Relaxed structures from a DFT study of the reaction SiH4(g) → SiH3* + H* (dissociative adsorption; SiH3 goes to the As atom and H to the Ga atom) at the two atoms of one dimer (bare Ga and bare As) on clean GaAs(001)-c(4×4)α

They can include metastable forms and reference structures, such as a clean host or a free molecule. Learned potentials proposed many of the starting structures, and made any amorphous part.

A slab (As35Ga27H16Si), relaxed in r2SCAN+rVV10 with the first 28 atoms held:
79
Lattice="11.2954 0 0 0 11.2954 0 0 0 27.5" pbc="T T F"
H 0.589 0.589 6
H 6.237 0.589 6
H 2.235 2.235 6
H 7.882 2.235 6
H 5.058 5.058 6
H 10.706 5.058 6
H 0.589 6.237 6
H 6.237 6.237 6
H 2.235 7.882 6
H 7.882 7.882 6
H 5.058 10.706 6
H 10.706 10.706 6
As 1.412 1.412 6.994
As 7.06 1.412 6.994
As 4.236 4.236 6.994
As 9.883 4.236 6.994
As 1.412 7.06 6.994
As 7.06 7.06 6.994
As 4.236 9.883 6.994
As 9.883 9.883 6.994
Ga 2.824 0 8.406
Ga 8.472 0 8.406
Ga 0 2.824 8.406
Ga 5.648 2.824 8.406
Ga 2.824 5.648 8.406
Ga 8.472 5.648 8.406
Ga 0 8.472 8.406
Ga 5.648 8.472 8.406
As 9.876 1.436 9.816
As 4.233 1.46 9.819
As 1.461 4.233 9.82
As 7.097 4.203 9.814
As 4.204 7.097 9.814
As 9.885 7.106 9.822
As 1.436 9.876 9.815
As 7.106 9.886 9.823
Ga 0.026 0.026 11.224
Ga 5.698 0.055 11.205
Ga 5.617 5.617 11.168
Ga 0.054 5.698 11.205
Ga 2.903 2.903 11.273
Ga 8.554 2.88 11.262
Ga 2.88 8.554 11.261
Ga 8.6 8.599 11.26
As 7.088 7.084 12.445
As 1.462 1.462 12.598
As 10.023 4.237 12.632
As 4.236 10.024 12.631
As 7.127 1.459 12.662
As 1.456 7.128 12.66
As 4.274 4.273 12.758
As 9.971 9.972 12.768
Ga 8.472 5.656 13.816
Ga 5.662 8.475 13.809
Ga 2.836 0.155 14.126
Ga 5.637 2.731 14.134
Ga 0.155 2.837 14.125
Ga 2.729 5.636 14.128
Ga 8.659 0.255 14.169
Ga 0.253 8.659 14.17
As 9.85 7.097 15.26
As 7.096 9.852 15.258
As 7.14 4.316 15.439
As 4.317 7.141 15.424
As 10.175 1.398 15.712
As 4.23 1.464 15.681
As 1.463 4.232 15.678
As 1.396 10.173 15.713
Ga 9.331 3.581 16.136
Ga 3.581 9.329 16.132
Ga 6.476 6.478 16.274
As 10.881 5.418 16.789
As 8.195 8.199 16.783
As 5.417 10.88 16.789
H 4.335 4.307 17.651
H 5.952 6.024 18.22
Si 4.713 5.282 18.693
H 3.671 6.306 18.916
H 5.11 4.62 19.957

A slab (As35Ga27H16Si), relaxed in r2SCAN+rVV10 with the first 28 atoms held:
79
Lattice="11.2954 0 0 0 11.2954 0 0 0 27.5" pbc="T T F"
H 0.589 0.589 6
H 6.237 0.589 6
H 2.235 2.235 6
H 7.882 2.235 6
H 5.058 5.058 6
H 10.706 5.058 6
H 0.589 6.237 6
H 6.237 6.237 6
H 2.235 7.882 6
H 7.882 7.882 6
H 5.058 10.706 6
H 10.706 10.706 6
As 1.412 1.412 6.994
As 7.06 1.412 6.994
As 4.236 4.236 6.994
As 9.883 4.236 6.994
As 1.412 7.06 6.994
As 7.06 7.06 6.994
As 4.236 9.883 6.994
As 9.883 9.883 6.994
Ga 2.824 0 8.406
Ga 8.472 0 8.406
Ga 0 2.824 8.406
Ga 5.648 2.824 8.406
Ga 2.824 5.648 8.406
Ga 8.472 5.648 8.406
Ga 0 8.472 8.406
Ga 5.648 8.472 8.406
As 9.876 1.435 9.815
As 4.233 1.459 9.821
As 1.461 4.232 9.818
As 7.097 4.204 9.814
As 4.204 7.097 9.814
As 9.885 7.106 9.823
As 1.436 9.876 9.815
As 7.106 9.886 9.821
Ga 0.026 0.026 11.224
Ga 5.698 0.052 11.206
Ga 5.617 5.618 11.168
Ga 0.056 5.698 11.204
Ga 2.902 2.903 11.273
Ga 8.555 2.88 11.26
Ga 2.881 8.554 11.261
Ga 8.598 8.601 11.259
As 7.083 7.09 12.444
As 1.461 1.462 12.599
As 10.026 4.235 12.629
As 4.236 10.021 12.634
As 7.128 1.456 12.659
As 1.459 7.127 12.661
As 4.271 4.274 12.756
As 9.972 9.972 12.767
Ga 8.479 5.665 13.802
Ga 5.655 8.47 13.821
Ga 2.839 0.157 14.126
Ga 5.635 2.729 14.126
Ga 0.156 2.838 14.13
Ga 2.728 5.635 14.132
Ga 8.66 0.254 14.168
Ga 0.257 8.662 14.167
As 9.855 7.098 15.254
As 7.098 9.852 15.26
As 7.142 4.319 15.411
As 4.308 7.137 15.448
As 10.17 1.397 15.716
As 4.233 1.467 15.681
As 1.463 4.232 15.684
As 1.397 10.177 15.712
Ga 9.327 3.583 16.128
Ga 3.582 9.335 16.137
Ga 6.478 6.477 16.256
As 10.876 5.418 16.788
As 8.198 8.192 16.777
As 5.42 10.884 16.791
H 5.964 5.947 18.225
H 5.568 3.566 18.402
H 7.76 4.523 18.951
Si 6.292 4.698 19.014
H 5.848 4.959 20.403
